Relaxed crystal structures

Mg4GeTe5 (R-3m), relaxed in r2SCAN+rVV10:
{"group": "R-3m", "cell": {"a": 4.202, "c": 51.575}, "sites": [["Ge", "3a", 0, 0, 0], ["Mg", "6c", 0, 0, 0.0675], ["Mg", "6c", 0, 0, 0.1337], ["Te", "3b", 0, 0, 0.5], ["Te", "6c", 0, 0, 0.2329], ["Te", "6c", 0, 0, 0.3676]]}

Sr4SnTe5 (R-3m), relaxed in r2SCAN+rVV10:
{"group": "R-3m", "cell": {"a": 4.673, "c": 57.336}, "sites": [["Sn", "3a", 0, 0, 0], ["Sr", "6c", 0, 0, 0.2005], ["Sr", "6c", 0, 0, 0.3986], ["Te", "3b", 0, 0, 0.5], ["Te", "6c", 0, 0, 0.099], ["Te", "6c", 0, 0, 0.3022]]}

Sr4PbTe5 (R-3m), relaxed in r2SCAN+rVV10:
{"group": "R-3m", "cell": {"a": 4.692, "c": 57.511}, "sites": [["Pb", "3a", 0, 0, 0], ["Sr", "6c", 0, 0, 0.2003], ["Sr", "6c", 0, 0, 0.3992], ["Te", "3b", 0, 0, 0.5], ["Te", "6c", 0, 0, 0.0995], ["Te", "6c", 0, 0, 0.301]]}

Ca4GeTe5 (R-3m), relaxed in r2SCAN+rVV10:
{"group": "R-3m", "cell": {"a": 4.434, "c": 54.523}, "sites": [["Ge", "3a", 0, 0, 0], ["Ca", "6c", 0, 0, 0.2006], ["Ca", "6c", 0, 0, 0.3983], ["Te", "3b", 0, 0, 0.5], ["Te", "6c", 0, 0, 0.0988], ["Te", "6c", 0, 0, 0.303]]}

Ca4GeTe5 (R-3m), relaxed in r2SCANh:
{"group": "R-3m", "cell": {"a": 4.456, "c": 54.798}, "sites": [["Ge", "3a", 0, 0, 0], ["Ca", "6c", 0, 0, 0.2006], ["Ca", "6c", 0, 0, 0.3983], ["Te", "3b", 0, 0, 0.5], ["Te", "6c", 0, 0, 0.0988], ["Te", "6c", 0, 0, 0.303]]}

Ca4SnTe5 (P-3m1), relaxed in r2SCAN:
{"group": "P-3m1", "cell": {"a": 4.509, "c": 18.635}, "sites": [["Sn", "1a", 0, 0, 0], ["Ca", "2c", 0, 0, 0.2037], ["Ca", "2d", "1/3", "2/3", 0.4011], ["Te", "1b", 0, 0, 0.5], ["Te", "2d", "1/3", "2/3", 0.1027], ["Te", "2d", "1/3", "2/3", 0.6978]]}

Sr4SnTe5 (P-3m1), relaxed in r2SCAN+rVV10:
{"group": "P-3m1", "cell": {"a": 4.665, "c": 19.253}, "sites": [["Sn", "1a", 0, 0, 0], ["Sr", "2c", 0, 0, 0.1975], ["Sr", "2d", "1/3", "2/3", 0.3991], ["Te", "1b", 0, 0, 0.5], ["Te", "2d", "1/3", "2/3", 0.0942], ["Te", "2d", "1/3", "2/3", 0.7017]]}

Ca4SnTe5 (C2/m), relaxed in r2SCAN:
{"group": "C2/m", "cell": {"a": 15.008, "b": 4.516, "c": 11.083, "beta": 119.52}, "sites": [["Sn", "2a", 0, 0, 0], ["Ca", "4i", 0.7988, 0, 0.2013], ["Ca", "4i", 0.5985, 0, 0.3982], ["Te", "2c", 0, 0, 0.5], ["Te", "4i", 0.1999, 0, 0.3011], ["Te", "4i", 0.3989, 0, 0.1001]]}

Ca4SnTe5 (C2/m), relaxed in r2SCAN+rVV10:
{"group": "C2/m", "cell": {"a": 14.928, "b": 4.491, "c": 11.024, "beta": 119.54}, "sites": [["Sn", "2a", 0, 0, 0], ["Ca", "4i", 0.7988, 0, 0.2013], ["Ca", "4i", 0.5985, 0, 0.3983], ["Te", "2c", 0, 0, 0.5], ["Te", "4i", 0.1999, 0, 0.301], ["Te", "4i", 0.3989, 0, 0.1]]}

Sr4SnTe5 (C2/m), relaxed in r2SCAN+rVV10:
{"group": "C2/m", "cell": {"a": 15.52, "b": 4.674, "c": 11.46, "beta": 119.51}, "sites": [["Sn", "2a", 0, 0, 0], ["Sr", "4i", 0.8004, 0, 0.1979], ["Sr", "4i", 0.6007, 0, 0.3991], ["Te", "2c", 0, 0, 0.5], ["Te", "4i", 0.1975, 0, 0.294], ["Te", "4i", 0.4039, 0, 0.0965]]}

Ca4SnTe5 (I4/mmm), relaxed in r2SCAN+rVV10:
{"group": "I4/mmm", "cell": {"a": 4.486, "c": 31.831}, "sites": [["Ca", "4e", 0, 0, 0.2003], ["Ca", "4e", 0, 0, 0.3999], ["Sn", "2a", 0, 0, 0], ["Te", "2b", 0, 0, 0.5], ["Te", "4e", 0, 0, 0.1001], ["Te", "4e", 0, 0, 0.3]]}

Ca4SnTe5 (P4/nmm), relaxed in r2SCAN+rVV10:
{"group": "P4/nmm", "origin": 2, "cell": {"a": 4.485, "c": 31.807}, "sites": [["Sn", "2c", 0.25, 0.25, 0.0495], ["Ca", "2c", 0.25, 0.25, 0.2506], ["Ca", "2c", 0.25, 0.25, 0.4501], ["Ca", "2c", 0.25, 0.25, 0.6497], ["Ca", "2c", 0.25, 0.25, 0.8493], ["Te", "2c", 0.25, 0.25, 0.1502], ["Te", "2c", 0.25, 0.25, 0.3503], ["Te", "2c", 0.25, 0.25, 0.5499], ["Te", "2c", 0.25, 0.25, 0.7494], ["Te", "2c", 0.25, 0.25, 0.9498]]}

Ca4SnTe5 (I4/m), relaxed in r2SCAN+rVV10:
{"group": "I4/m", "cell": {"a": 10.06, "c": 6.345}, "sites": [["Sn", "2a", 0, 0, 0], ["Ca", "8h", 0.3984, 0.2003, 0], ["Te", "2b", 0, 0, 0.5], ["Te", "8h", 0.1, 0.3007, 0]]}
